Relaxed structures: R-3m La2GeI2(0001) on P63mc ZnS(0001)B [4H polytype]

3 cells of La2GeI2(0001) on 4 of ZnS(0001)B, with [1-100] along [11-20]; the film is strained by −2.1% and −2.1% in the plane and +2.0% along its normal. The learned potential PET-MAD placed the film on the substrate, for up to three pairs of terminations. DFT then relaxed up to 6 Å on each side of the interface, with the rest of the substrate held and the rest of the film rigid, and the same atoms of each slab alone.

The interface (9 Ge, 18 I, 18 La, 32 S and 32 Zn atoms), relaxed in r2SCAN+rVV10:
109
Lattice="7.5918 0 0 3.7959 6.5747 0 0 0 71.68" pbc="T T F"
S 5.688 1.098 7.304
Zn 4.025 2.058 8.746
Zn 7.359 2.056 8.745
Zn 9.49 5.75 8.729
S 9.487 3.288 9.222
Zn 5.692 5.486 9.626
S 5.693 3.295 9.846
S 7.593 6.573 9.849
S 11.386 6.574 9.849
Zn 9.486 3.29 11.657
Zn 5.693 3.307 12.152
Zn 3.807 6.571 12.155
Zn 7.577 6.571 12.153
S 1.897 1.178 12.79
S 3.726 4.347 12.789
S 7.657 4.348 12.79
S 5.691 1.1 12.852
Zn 1.898 1.096 15.135
Zn 5.694 1.096 15.135
Zn 3.796 4.383 15.135
Zn 7.592 4.383 15.135
S 0 0 15.914
S 3.796 0 15.914
S 1.898 3.287 15.914
S 5.694 3.287 15.914
Zn 0 0 18.237
Zn 3.796 0 18.237
Zn 1.898 3.287 18.237
Zn 5.694 3.287 18.237
S 3.796 2.192 19.016
S 7.592 2.192 19.016
S 5.694 5.479 19.016
S 9.49 5.479 19.016
Zn 3.796 2.192 21.347
Zn 7.592 2.192 21.347
Zn 5.694 5.479 21.347
Zn 9.49 5.479 21.347
S 0 0 22.126
S 3.796 0 22.126
S 1.898 3.287 22.126
S 5.694 3.287 22.126
Zn 0 0 24.449
Zn 3.796 0 24.449
Zn 1.898 3.287 24.449
Zn 5.694 3.287 24.449
S 1.898 1.096 25.229
S 5.694 1.096 25.229
S 3.796 4.383 25.229
S 7.592 4.383 25.229
Zn 1.898 1.093 27.547
Zn 5.694 1.112 27.561
Zn 3.812 4.371 27.561
Zn 7.575 4.372 27.561
S 5.694 3.284 28.308
S 9.489 3.305 28.348
S 7.609 6.563 28.348
S 11.371 6.562 28.348
Zn 0.394 0.22 30.615
Zn 3.402 0.223 30.616
Zn 1.896 2.829 30.614
Zn 5.693 3.281 30.644
S 3.839 2.214 31.541
S 7.546 2.211 31.54
S 5.695 5.421 31.541
I 9.485 5.446 34.596
I 1.893 1.064 34.727
I 5.689 3.256 34.732
La 4.426 1.055 36.788
La 8.226 3.261 36.789
La 4.416 5.448 36.789
Ge 6.954 1.064 38.493
Ge 3.159 3.253 38.493
Ge 6.953 5.445 38.493
La 1.893 1.063 40.203
La 5.689 3.255 40.203
La 9.485 5.446 40.203
I 4.423 1.061 42.314
I 8.219 3.253 42.314
I 4.423 5.445 42.314
I 6.956 1.064 45.712
I 3.16 3.256 45.712
I 6.956 5.447 45.712
La 1.893 1.064 47.822
La 5.689 3.256 47.822
La 9.485 5.447 47.822
Ge 4.425 1.064 49.527
Ge 8.221 3.255 49.527
Ge 4.425 5.447 49.527
La 6.955 1.063 51.233
La 3.159 3.255 51.233
La 6.955 5.446 51.233
I 1.892 1.061 53.345
I 5.688 3.253 53.345
I 9.484 5.445 53.345
I 4.426 1.064 56.742
I 8.221 3.256 56.742
I 4.426 5.447 56.742
La 6.955 1.064 58.853
La 3.159 3.256 58.853
La 6.955 5.447 58.853
Ge 1.892 1.066 60.568
Ge 5.688 3.258 60.568
Ge 9.484 5.449 60.568
La 4.423 1.065 62.268
La 8.219 3.256 62.268
La 4.423 5.448 62.268
I 6.953 1.067 64.384
I 3.157 3.259 64.384
I 6.953 5.451 64.384

The strained slab of R-3m La2GeI2(0001) alone (9 Ge, 18 I and 18 La atoms), relaxed in r2SCAN+rVV10:
45
Lattice="7.5918 0 0 3.7959 6.5747 0 0 0 43.2" pbc="T T F"
I 1.894 1.061 6.745
I 5.69 3.252 6.745
I 9.486 5.444 6.745
La 4.424 1.061 8.859
La 8.22 3.252 8.859
La 4.424 5.444 8.859
Ge 6.954 1.06 10.56
Ge 3.158 3.252 10.56
Ge 6.953 5.443 10.56
La 1.893 1.061 12.273
La 5.689 3.252 12.273
La 9.485 5.444 12.273
I 4.423 1.059 14.384
I 8.219 3.251 14.384
I 4.423 5.442 14.384
I 6.956 1.062 17.782
I 3.16 3.254 17.782
I 6.956 5.445 17.782
La 1.893 1.062 19.892
La 5.689 3.253 19.892
La 9.485 5.445 19.892
Ge 4.425 1.062 21.597
Ge 8.221 3.253 21.597
Ge 4.425 5.445 21.597
La 6.955 1.061 23.303
La 3.159 3.252 23.303
La 6.955 5.444 23.303
I 1.892 1.059 25.415
I 5.688 3.251 25.415
I 9.484 5.442 25.415
I 4.426 1.062 28.813
I 8.222 3.254 28.813
I 4.426 5.445 28.813
La 6.955 1.062 30.923
La 3.159 3.253 30.923
La 6.955 5.445 30.923
Ge 1.892 1.064 32.638
Ge 5.688 3.256 32.638
Ge 9.484 5.447 32.638
La 4.423 1.062 34.339
La 8.219 3.254 34.339
La 4.423 5.446 34.339
I 6.953 1.065 36.455
I 3.157 3.257 36.455
I 6.953 5.448 36.455

The interface (9 Ge, 18 I, 18 La, 32 S and 32 Zn atoms), relaxed in r2SCAN+rVV10:
109
Lattice="7.5918 0 0 3.7959 6.5747 0 0 0 71.68" pbc="T T F"
S 8.292 1.812 7.181
Zn 0.201 0.31 8.779
Zn 1.761 2.979 8.786
Zn 5.593 3.351 9.524
S 3.635 4.479 9.555
Zn 7.631 6.555 9.783
S 5.772 1.107 9.882
S 7.627 4.316 9.883
S 1.959 1.063 10.162
Zn 3.725 4.423 11.979
Zn 5.73 1.121 12.24
Zn 7.59 4.345 12.24
Zn 1.909 1.091 12.417
S 5.621 3.332 12.948
S 1.921 3.321 13.01
S 3.78 6.538 13.011
S 7.642 6.55 13.035
Zn 0 0 15.329
Zn 3.796 0 15.329
Zn 1.898 3.287 15.329
Zn 5.694 3.287 15.329
S 3.796 2.192 16.108
S 7.592 2.192 16.108
S 5.694 5.479 16.108
S 9.49 5.479 16.108
Zn 3.796 2.192 18.439
Zn 7.592 2.192 18.439
Zn 5.694 5.479 18.439
Zn 9.49 5.479 18.439
S 0 0 19.218
S 3.796 0 19.218
S 1.898 3.287 19.218
S 5.694 3.287 19.218
Zn 0 0 21.541
Zn 3.796 0 21.541
Zn 1.898 3.287 21.541
Zn 5.694 3.287 21.541
S 1.898 1.096 22.32
S 5.694 1.096 22.32
S 3.796 4.383 22.32
S 7.592 4.383 22.32
Zn 1.898 1.096 24.651
Zn 5.694 1.096 24.651
Zn 3.796 4.383 24.651
Zn 7.592 4.383 24.651
S 0 0 25.43
S 3.796 0 25.43
S 1.898 3.287 25.43
S 5.694 3.287 25.43
Zn 3.792 0.008 27.752
Zn 1.901 3.281 27.752
Zn 5.681 3.281 27.751
Zn 11.384 6.573 27.76
S 3.791 2.19 28.486
S 7.587 2.184 28.542
S 5.685 5.48 28.54
S 9.491 5.48 28.541
Zn 3.784 2.191 30.822
Zn 7.58 2.643 30.817
Zn 6.077 5.251 30.816
Zn 9.087 5.252 30.816
S 3.786 0.055 31.735
S 1.934 3.259 31.736
S 5.633 3.258 31.736
I 7.562 0.008 34.732
I 3.767 2.2 34.885
I 7.564 4.391 34.877
La 2.492 0.006 36.934
La 6.304 2.193 36.934
La 10.096 4.401 36.934
Ge 5.03 0.009 38.637
Ge 8.829 2.201 38.637
Ge 5.032 4.39 38.637
La 7.563 0.009 40.347
La 3.767 2.2 40.347
La 7.563 4.392 40.347
I 2.5 0.007 42.458
I 6.296 2.199 42.458
I 10.092 4.39 42.458
I 5.034 0.01 45.856
I 8.829 2.202 45.856
I 5.034 4.393 45.856
La 7.563 0.01 47.966
La 3.767 2.201 47.966
La 7.563 4.393 47.966
Ge 2.502 0.009 49.671
Ge 6.298 2.201 49.671
Ge 10.094 4.393 49.671
La 5.032 0.009 51.377
La 8.828 2.2 51.377
La 5.032 4.392 51.377
I 7.561 0.007 53.489
I 3.765 2.199 53.489
I 7.561 4.39 53.489
I 2.503 0.01 56.886
I 6.299 2.202 56.886
I 10.095 4.393 56.886
La 5.032 0.01 58.997
La 8.828 2.201 58.997
La 5.032 4.393 58.997
Ge 7.561 0.012 60.712
Ge 3.765 2.204 60.712
Ge 7.561 4.395 60.712
La 2.501 0.01 62.412
La 6.297 2.202 62.412
La 10.092 4.394 62.412
I 5.031 0.013 64.528
I 8.826 2.205 64.528
I 5.031 4.396 64.528
